Relaxed structures: Fm-3m Ag(111) on R-3m KLaO2(0001)

7 cells of Ag(111) on 4 of KLaO2(0001), with [12-3] along [1-210]; the film is strained by −3.0% and −3.0% in the plane and +2.6% along its normal. The learned potential PET-MAD placed the film on the substrate, for up to three pairs of terminations. DFT then relaxed up to 6 Å on each side of the interface, with the rest of the substrate held and the rest of the film rigid, and the same atoms of each slab alone.

The interface (Ag35K12La12O24), relaxed in r2SCAN+rVV10:
83
Lattice="-7.4066 0 0 3.7033 -6.4143 0 0 0 44.8" pbc="T T F"
K -2.017 -3.305 6.956
K -3.869 -0.098 6.956
O -0.113 -4.34 8.519
O -1.964 -1.133 8.519
O -3.646 -4.242 8.713
O -5.497 -1.035 8.713
La 1.856 -5.339 9.657
La 0.004 -2.132 9.657
La -1.868 -5.351 9.898
La -3.72 -2.144 9.898
O 0.042 -6.388 11.033
O -1.809 -3.181 11.033
O 1.79 -3.244 10.954
O -0.061 -0.036 10.954
K -3.703 -4.276 12.859
K 0 -4.276 12.859
K -5.555 -1.069 12.859
K -1.852 -1.069 12.859
O -1.852 -5.345 14.743
O 1.852 -5.345 14.743
O -3.703 -2.138 14.743
O 0 -2.138 14.743
La -1.852 -3.207 15.942
La 1.852 -3.207 15.942
La -3.703 0 15.942
La 0 0 15.942
O -3.703 -4.276 17.14
O 0 -4.276 17.14
O -5.555 -1.069 17.14
O -1.852 -1.069 17.14
K -1.852 -5.345 19.025
K 1.852 -5.345 19.025
K -3.703 -2.138 19.025
K 0 -2.138 19.025
O -1.901 -3.237 20.828
O -3.753 -0.03 20.828
O -3.631 -6.375 20.933
O -5.483 -3.168 20.933
La 0.012 -4.272 21.965
La -1.84 -1.065 21.965
La -3.708 -4.282 22.243
La -5.559 -1.074 22.244
O 1.778 -5.391 23.127
O -0.075 -2.184 23.126
O -1.717 -5.271 23.325
O -3.569 -2.063 23.323
K 0.185 -6.312 24.969
K -1.668 -3.107 24.966
Ag -3.217 -5.631 28.152
Ag -0.575 -4.718 28.213
Ag 2.068 -3.802 28.151
Ag -2.695 -2.883 28.238
Ag -0.047 -1.968 28.185
Ag -4.807 -1.053 28.197
Ag -2.159 -0.138 28.217
Ag -0.041 -6.245 30.635
Ag 2.606 -5.322 30.61
Ag -2.159 -4.414 30.631
Ag 0.49 -3.493 30.618
Ag -4.28 -2.578 30.626
Ag -1.625 -1.662 30.638
Ag -6.393 -0.742 30.613
Ag -1.636 -5.962 33.031
Ag 1.009 -5.046 33.031
Ag -3.752 -4.129 33.031
Ag -1.107 -3.213 33.031
Ag -5.868 -2.297 33.031
Ag -3.223 -1.38 33.031
Ag -0.578 -0.464 33.031
Ag -3.224 -5.659 35.436
Ag -0.579 -4.743 35.436
Ag 2.066 -3.827 35.436
Ag -2.695 -2.91 35.436
Ag -0.05 -1.994 35.436
Ag -4.811 -1.078 35.436
Ag -2.166 -0.161 35.436
Ag -0.052 -6.268 37.868
Ag 2.593 -5.351 37.868
Ag -2.168 -4.435 37.868
Ag 0.477 -3.519 37.868
Ag -4.284 -2.602 37.868
Ag -1.639 -1.686 37.868
Ag -6.4 -0.77 37.868

The strained slab of Fm-3m Ag(111) alone (Ag35), relaxed in r2SCAN+rVV10:
35
Lattice="-7.4066 0 0 3.7033 -6.4143 0 0 0 23.04" pbc="T T F"
Ag -3.211 -5.633 6.684
Ag -0.566 -4.716 6.684
Ag 2.08 -3.8 6.684
Ag -2.682 -2.884 6.684
Ag -0.037 -1.967 6.684
Ag -4.798 -1.051 6.684
Ag -2.153 -0.135 6.684
Ag -0.037 -6.242 9.115
Ag 2.609 -5.326 9.115
Ag -2.153 -4.41 9.115
Ag 0.493 -3.494 9.115
Ag -4.269 -2.577 9.115
Ag -1.624 -1.661 9.115
Ag -6.385 -0.745 9.115
Ag -1.625 -5.935 11.519
Ag 1.02 -5.019 11.519
Ag -3.741 -4.103 11.519
Ag -1.096 -3.186 11.519
Ag -5.858 -2.27 11.519
Ag -3.213 -1.354 11.519
Ag -0.567 -0.437 11.519
Ag -3.214 -5.633 13.924
Ag -0.568 -4.716 13.924
Ag 2.077 -3.8 13.924
Ag -2.685 -2.884 13.924
Ag -0.039 -1.967 13.924
Ag -4.801 -1.051 13.924
Ag -2.155 -0.135 13.924
Ag -0.041 -6.241 16.356
Ag 2.604 -5.325 16.356
Ag -2.157 -4.408 16.356
Ag 0.488 -3.492 16.356
Ag -4.273 -2.576 16.356
Ag -1.628 -1.659 16.356
Ag -6.39 -0.743 16.356
